Relaxed surfaces of AuLiO2 (C2/m)

Miller indices refer to the conventional cell with roughly a = 6.1 Å, b = 3.0 Å, c = 5.3 Å, beta = 119.8°. A slab's termination, or an adsorbate's site, needn't be the most stable one. Unless it was free, the lattice is the bulk crystal's, which may come from another functional.

A (10-1) slab (6 Au, 6 Li and 12 O atoms), relaxed in r2SCAN with the first 8 atoms held:
24
Lattice="2.9827 0 0 0 5.7368 0 0 0 28.558" pbc="T T F"
O 0 5.415 12.377
Li 1.491 1.319 12.962
Au 1.491 4.188 12.962
O 0 2.96 13.548
O 1.491 1.075 15.01
Li 0 2.715 15.596
Au 0 5.583 15.596
O 1.491 4.356 16.181
O 0 2.699 7.252
Au 1.491 1.397 7.614
Li 1.491 4.234 7.854
O 0 0.101 8.067
O 1.491 4.043 9.816
Au 0 2.785 10.346
Li 0 5.656 10.309
O 1.491 1.538 10.887
O 0 2.497 17.671
Au 1.491 1.249 18.212
Li 1.491 4.115 18.249
O 0 5.728 18.742
O 1.491 3.933 20.491
Li 0 5.537 20.704
Au 0 2.637 20.944
O 1.491 1.335 21.306
